Relaxed structures from a DFT study of the I2 stacking fault on (0001) in a random hcp Ru0.5Re0.5 alloy

They can include metastable forms and reference structures, such as a clean host or a free molecule. Learned potentials proposed many of the starting structures, and made any amorphous part.

The alloy (36 Re and 36 Ru atoms), relaxed in r2SCAN:
72
Lattice="8.2093 -4.7396 0 0 9.4793 0 -1.3682 -0.7899 13.0846" pbc="T T T"
Re 4.088 -2.371 1.097
Ru 6.845 -2.366 1.147
Ru -0.02 0.004 1.097
Ru 2.77 -0.028 1.135
Re 5.431 -0.036 1.07
Ru 1.358 2.384 1.119
Re 4.07 2.395 1.059
Re 6.851 2.394 1.12
Re 0.034 4.686 1.089
Ru 2.714 4.739 1.091
Re 5.52 4.733 1.098
Ru 1.357 7.107 1.136
Ru 6.843 -3.958 3.291
Re 2.763 -1.582 3.289
Ru 5.473 -1.583 3.292
Ru 1.363 0.788 3.291
Re 4.117 0.793 3.282
Re 6.836 0.794 3.292
Ru -0.006 3.156 3.297
Re 2.708 3.166 3.296
Re 5.467 3.176 3.31
Re 1.37 5.537 3.268
Ru 4.092 5.517 3.285
Ru 0.003 7.918 3.301
Ru 4.113 -2.383 5.431
Re 6.821 -2.378 5.43
Ru 0.003 0.007 5.435
Re 2.738 0.005 5.424
Ru 5.465 -0.019 5.436
Re 1.386 2.368 5.444
Re 6.846 2.371 5.423
Ru 2.743 4.739 5.438
Ru 5.463 4.762 5.435
Re 1.356 7.102 5.444
Ru 4.089 2.359 5.465
Re 0.017 4.757 5.458
Ru 6.834 -3.963 7.632
Re 2.743 -1.567 7.644
Re 5.479 -1.588 7.642
Ru 1.372 0.787 7.634
Re 4.105 0.795 7.619
Re 6.856 0.78 7.633
Ru -0.005 3.16 7.621
Ru 2.736 3.167 7.632
Re 5.473 3.182 7.6
Ru 1.377 5.526 7.631
Ru 4.098 5.514 7.637
Re 0.024 7.922 7.649
Ru 4.117 -2.384 9.775
Re 6.838 -2.364 9.772
Re 0.006 -0.008 9.789
Ru 2.739 0.007 9.771
Ru 5.495 -0.005 9.782
Re 1.382 2.354 9.765
Re 4.103 2.363 9.796
Ru 6.846 2.372 9.77
Re 0.007 4.748 9.778
Ru 2.748 4.742 9.78
Re 5.457 4.752 9.778
Ru 1.36 7.113 9.776
Ru 2.726 -1.585 11.938
Ru 1.366 5.519 11.945
Ru -0.013 7.926 11.934
Re 6.835 -3.965 12.016
Re 5.45 -1.571 11.959
Re 1.372 0.766 11.983
Re 4.098 0.78 11.968
Re 6.853 0.788 11.972
Ru 0.012 3.165 11.977
Re 2.718 3.213 11.963
Ru 5.483 3.169 11.955
Ru 4.102 5.522 11.962

The alloy (36 Re and 36 Ru atoms), relaxed in r2SCAN:
72
Lattice="8.2093 -4.7396 0 0 9.4793 0 0 -1.5799 13.0878" pbc="T T T"
Ru 2.723 -1.594 1.035
Re 5.451 -1.559 1.023
Ru 1.377 0.784 1.023
Ru 2.743 3.184 1.048
Re 1.401 5.537 1.015
Re 6.859 -3.952 1.053
Ru 8.183 -1.577 1.054
Ru 4.112 0.779 1.069
Re 6.84 0.781 1.094
Re 5.432 3.155 1.057
Ru 4.102 5.542 1.063
Re 0.012 7.934 1.089
Ru 8.207 -4.747 3.285
Re 4.101 -2.357 3.268
Ru 6.841 -2.374 3.295
Re 8.204 -0.051 3.27
Ru 2.74 -0.007 3.304
Re 5.464 0.012 3.278
Ru 1.37 2.376 3.313
Re 4.088 2.378 3.279
Re 6.845 2.421 3.297
Re 2.75 4.722 3.255
Ru 5.466 4.729 3.287
Ru 1.375 7.121 3.29
Re 0.003 6.306 5.443
Ru 5.476 -3.176 5.476
Re 8.191 -3.161 5.454
Ru 1.372 -0.785 5.459
Re 4.115 -0.788 5.468
Ru 6.836 -0.808 5.466
Re 2.759 1.576 5.474
Ru 5.461 1.567 5.484
Ru 4.103 3.949 5.453
Re 1.384 3.979 5.489
Ru 6.831 3.973 5.475
Re 2.718 6.315 5.466
Ru 8.203 -4.756 7.62
Re 4.108 -2.362 7.623
Re 6.838 -2.38 7.628
Ru 2.73 -0.003 7.624
Re 5.466 0.011 7.629
Ru 1.357 2.376 7.599
Ru 4.108 2.373 7.625
Re 6.843 2.39 7.578
Re 0.017 4.73 7.633
Ru 2.74 4.738 7.623
Ru 5.471 4.726 7.623
Re 1.391 7.126 7.62
Ru 5.475 -3.171 9.824
Re 8.201 -3.159 9.767
Re 1.381 -0.805 9.847
Ru 4.107 -0.787 9.789
Ru 6.852 -0.798 9.805
Re 2.747 1.568 9.775
Re 5.46 1.577 9.833
Re 1.381 3.963 9.83
Ru 4.112 3.956 9.797
Re 6.817 3.957 9.818
Ru 0.009 6.333 9.791
Ru 2.726 6.323 9.804
Ru 4.095 -2.371 11.944
Re 6.835 -2.391 11.948
Re 0.016 4.748 11.947
Re 8.201 -4.742 11.983
Re 2.753 0.01 11.966
Re 5.461 -0.009 11.962
Ru 1.356 2.37 11.963
Re 4.098 2.357 11.952
Ru 6.847 2.364 11.957
Ru 2.746 4.739 11.956
Ru 5.49 4.735 11.962
Ru 1.37 7.093 11.953

The alloy (36 Re and 36 Ru atoms), relaxed in r2SCAN:
72
Lattice="8.2093 -4.7396 0 0 9.4793 0 1.3682 -0.7899 13.088" pbc="T T T"
Re 6.849 -3.945 1.039
Re 5.461 -1.567 1.045
Ru 1.371 0.777 1.04
Ru 2.735 3.159 1.046
Re 5.459 3.16 1.025
Re 1.394 5.532 1.016
Ru 2.724 7.897 1.047
Ru 8.202 -1.565 1.051
Ru 4.109 0.779 1.052
Re 6.833 0.791 1.064
Re 8.216 3.177 1.059
Ru 4.105 5.533 1.058
Ru 8.211 -3.164 3.181
Re 4.07 -0.764 3.233
Ru 6.824 -0.784 3.225
Re 8.206 1.529 3.249
Ru 2.728 1.585 3.202
Re 4.095 3.975 3.209
Re 2.749 6.337 3.237
Ru 5.461 6.305 3.233
Ru 1.351 8.692 3.242
Re 5.457 1.576 3.253
Ru 1.373 3.957 3.252
Re 6.854 3.982 3.298
Re 5.509 -0.028 5.43
Ru 8.212 0.008 5.445
Re 1.338 7.14 5.413
Re 4.146 7.07 5.444
Ru 8.209 -4.737 5.474
Ru 6.84 -2.366 5.481
Ru 2.748 -0.003 5.47
Re 1.384 2.361 5.454
Re 4.112 2.37 5.488
Ru 6.843 2.368 5.472
Re 2.746 4.734 5.471
Ru 5.477 4.726 5.453
Re 2.761 -1.57 7.64
Ru 4.106 0.786 7.637
Ru 2.725 3.174 7.634
Re 8.212 3.168 7.627
Ru 6.835 5.526 7.644
Re 5.469 -1.57 7.663
Re 8.205 -1.588 7.656
Ru 1.359 0.775 7.663
Re 6.84 0.792 7.65
Ru 5.474 3.161 7.657
Re 1.388 5.522 7.651
Ru 4.099 5.532 7.657
Re 8.191 -4.724 9.79
Ru 6.838 -2.378 9.811
Re 2.744 -0.02 9.808
Ru 5.466 0.005 9.784
Ru 8.222 -0.001 9.807
Re 4.117 2.348 9.766
Re 1.358 2.374 9.75
Re 6.827 2.369 9.814
Re 2.75 4.749 9.818
Ru 5.478 4.74 9.787
Ru 1.38 7.12 9.789
Ru 4.097 7.109 9.793
Ru 5.464 -1.58 11.986
Re 8.197 -1.61 11.969
Re 1.363 0.794 12.04
Re 4.112 0.797 12.014
Re 6.824 0.778 11.968
Ru 2.728 3.161 11.993
Re 5.457 3.153 12
Ru 8.224 3.164 11.974
Re 1.385 5.542 11.981
Ru 4.115 5.531 11.985
Ru 6.843 5.525 11.974
Ru 2.736 7.898 11.975

The alloy (36 Re and 36 Ru atoms), relaxed in r2SCAN:
72
Lattice="8.2093 -4.7396 0 0 9.4793 0 -1.3682 0.7899 13.0884" pbc="T T T"
Re 5.455 3.161 1.028
Re 1.401 5.527 1.042
Re 6.848 -3.936 1.077
Re 5.463 -1.572 1.073
Ru 1.378 0.78 1.054
Ru 4.105 0.783 1.095
Re 6.833 0.787 1.086
Ru -0.008 3.167 1.094
Ru 2.738 3.153 1.074
Ru 4.108 5.534 1.078
Re 0.015 7.923 1.107
Ru 2.725 7.897 1.075
Ru 1.382 -0.783 3.236
Re 4.118 -0.803 3.22
Ru 6.839 -0.799 3.214
Ru 0.011 1.581 3.204
Ru 2.733 1.582 3.228
Re 5.479 1.579 3.233
Ru 1.367 3.947 3.235
Re 4.078 3.951 3.214
Re 0.004 6.322 3.222
Re 2.739 6.326 3.217
Ru 5.468 6.32 3.23
Re 6.844 3.96 3.25
Ru 6.849 -3.95 5.387
Ru 5.459 -1.563 5.384
Ru 1.362 0.783 5.388
Re 4.105 0.8 5.429
Ru 6.83 0.786 5.409
Re 0 3.162 5.414
Re 2.735 3.169 5.404
Ru 5.467 3.175 5.408
Re 1.376 5.515 5.432
Ru 4.129 5.531 5.415
Re -0.008 7.917 5.412
Re 2.741 7.888 5.435
Re 0.016 -0.005 7.616
Re 5.494 -0.024 7.642
Re 6.861 2.338 7.644
Ru 1.366 2.361 7.633
Re 4.084 2.378 7.644
Ru -0.015 4.755 7.622
Re 5.458 4.759 7.594
Ru 4.113 7.096 7.643
Ru 6.835 -2.376 7.674
Re 2.708 -0.001 7.651
Ru 2.772 4.757 7.651
Ru 1.371 7.108 7.664
Re 5.459 -3.149 9.837
Ru 4.103 -0.794 9.83
Re 6.831 -0.782 9.804
Re 0.002 1.559 9.811
Ru 2.724 1.582 9.826
Ru 5.489 1.582 9.82
Re 1.372 3.927 9.796
Re 4.101 3.949 9.845
Ru 6.852 3.956 9.825
Re 0.007 6.332 9.846
Ru 2.74 6.32 9.817
Ru 1.357 8.692 9.831
Ru 4.107 -2.369 11.961
Re 6.838 -2.363 12.012
Ru 2.728 -0.006 11.973
Re 5.461 -0.032 11.95
Re 1.375 2.374 11.991
Re 4.083 2.357 11.969
Re 6.849 2.382 11.984
Ru -0.008 4.74 11.976
Re 2.714 4.731 11.976
Ru 5.49 4.74 11.974
Ru 1.377 7.111 11.981
Ru -0.003 9.476 11.955

The alloy (36 Re and 36 Ru atoms), relaxed in r2SCAN:
72
Lattice="8.2093 -4.7396 0 0 9.4793 0 0 1.5799 13.0887" pbc="T T T"
Re 5.465 -1.573 1.039
Ru 1.373 0.79 1.044
Re 5.458 3.163 1.022
Re 1.396 5.529 1.038
Ru 8.201 -1.577 1.099
Ru 4.105 0.787 1.089
Re 6.828 0.783 1.074
Ru 2.735 3.159 1.073
Ru 4.107 5.537 1.066
Re 6.85 5.548 1.061
Re 0.01 7.928 1.085
Ru 2.718 7.899 1.06
Ru 6.832 -0.8 3.241
Ru 0.005 1.574 3.239
Ru 2.731 1.582 3.245
Re 4.079 3.95 3.247
Re 0.004 6.326 3.24
Re 2.744 6.316 3.243
Re 4.116 -0.804 3.25
Re 5.477 1.577 3.257
Ru 1.367 3.941 3.265
Re 6.843 3.972 3.297
Ru 5.47 6.313 3.263
Ru 1.378 8.703 3.258
Ru 5.475 -1.59 5.39
Re 8.191 -1.591 5.395
Ru 1.371 0.793 5.407
Re 4.107 0.786 5.403
Ru 6.831 0.773 5.411
Re 2.758 3.15 5.398
Ru 5.46 3.147 5.396
Re 1.384 5.54 5.403
Ru 4.112 5.527 5.417
Ru 6.846 5.547 5.388
Re 0.004 7.887 5.406
Re 2.713 7.887 5.414
Re 4.087 -0.798 7.585
Re 6.853 -0.806 7.584
Ru 0.005 1.604 7.565
Ru 2.732 1.574 7.589
Re 5.462 1.594 7.607
Ru 1.353 3.931 7.601
Ru 4.116 3.97 7.57
Re 6.831 3.969 7.576
Re 0.015 6.293 7.599
Ru 2.743 6.305 7.579
Ru 5.489 6.316 7.601
Re 1.384 8.727 7.614
Re 6.827 -2.355 9.824
Ru 2.725 -0.014 9.823
Ru 5.468 0.016 9.84
Re 1.386 2.335 9.794
Ru 4.098 2.376 9.815
Ru 6.844 2.361 9.815
Re 0.005 4.738 9.782
Re 2.728 4.735 9.786
Re 5.477 4.733 9.818
Re 1.39 7.128 9.844
Ru 4.114 7.107 9.829
Ru 0.001 9.47 9.824
Ru 5.483 -1.575 11.986
Ru 1.365 0.796 12
Ru 4.093 0.792 12.013
Re 6.831 0.764 11.991
Re 0.001 3.166 12.026
Re 2.747 3.172 12.015
Re 5.453 3.154 11.995
Ru 1.356 5.534 11.994
Re 4.088 5.516 12.012
Ru 6.854 5.537 11.998
Re 0.006 7.92 12.005
Ru 2.744 7.901 12.008

The alloy (36 Re and 36 Ru atoms), relaxed in r2SCAN:
72
Lattice="8.2093 -4.7396 0 0 9.4793 0 1.3682 0.7899 13.0867" pbc="T T T"
Re 5.469 -1.574 1.091
Ru 8.205 -1.575 1.095
Ru 1.374 0.794 1.094
Ru 4.109 0.787 1.104
Re 6.833 0.784 1.084
Ru 2.739 3.155 1.094
Re 5.46 3.163 1.07
Re 8.213 3.179 1.094
Re 1.39 5.521 1.081
Ru 4.115 5.535 1.086
Re 6.858 5.544 1.092
Ru 2.72 7.896 1.099
Ru 8.209 -3.165 3.216
Re 4.125 -0.795 3.231
Ru 6.844 -0.798 3.242
Ru 2.735 1.586 3.232
Re 8.21 1.588 3.246
Re 4.072 3.952 3.224
Re 2.743 6.32 3.213
Ru 1.377 8.709 3.25
Re 5.477 1.574 3.258
Ru 1.371 3.941 3.257
Re 6.84 3.973 3.289
Ru 5.466 6.308 3.257
Ru 5.478 -1.592 5.425
Re 8.193 -1.593 5.424
Ru 1.371 0.796 5.427
Re 4.1 0.795 5.434
Ru 6.827 0.772 5.424
Re 2.757 3.154 5.441
Ru 5.455 3.152 5.431
Re 8.216 3.158 5.412
Re 1.383 5.541 5.441
Ru 4.107 5.527 5.444
Ru 6.836 5.556 5.424
Re 2.721 7.885 5.443
Ru 8.208 -3.173 7.569
Re 4.11 -0.776 7.585
Re 6.849 -0.8 7.586
Ru 2.728 1.581 7.589
Re 5.475 1.581 7.585
Re 8.217 1.571 7.584
Ru 1.357 3.949 7.593
Ru 4.102 3.954 7.572
Re 6.837 3.97 7.562
Ru 2.742 6.315 7.577
Ru 5.462 6.306 7.596
Re 1.379 8.715 7.595
Ru 5.493 -1.564 9.739
Ru 4.106 0.797 9.744
Re 2.761 3.163 9.741
Re 8.199 -1.59 9.755
Re 1.378 0.747 9.802
Ru 6.819 0.761 9.779
Re 5.476 3.17 9.785
Ru 8.208 3.157 9.759
Re 1.376 5.549 9.783
Ru 4.109 5.508 9.763
Re 6.837 5.549 9.76
Ru 2.722 7.904 9.754
Ru 6.852 -2.367 11.985
Ru 2.719 0.016 11.986
Ru 5.476 -0.021 12.019
Re 8.202 -0.005 11.981
Re 1.373 2.35 12.012
Re 4.108 2.353 12.004
Re 6.842 2.351 11.972
Ru 2.74 4.727 11.984
Re 5.438 4.773 12.015
Ru 8.208 4.751 11.992
Re 1.386 7.145 11.979
Ru 4.098 7.096 12.033
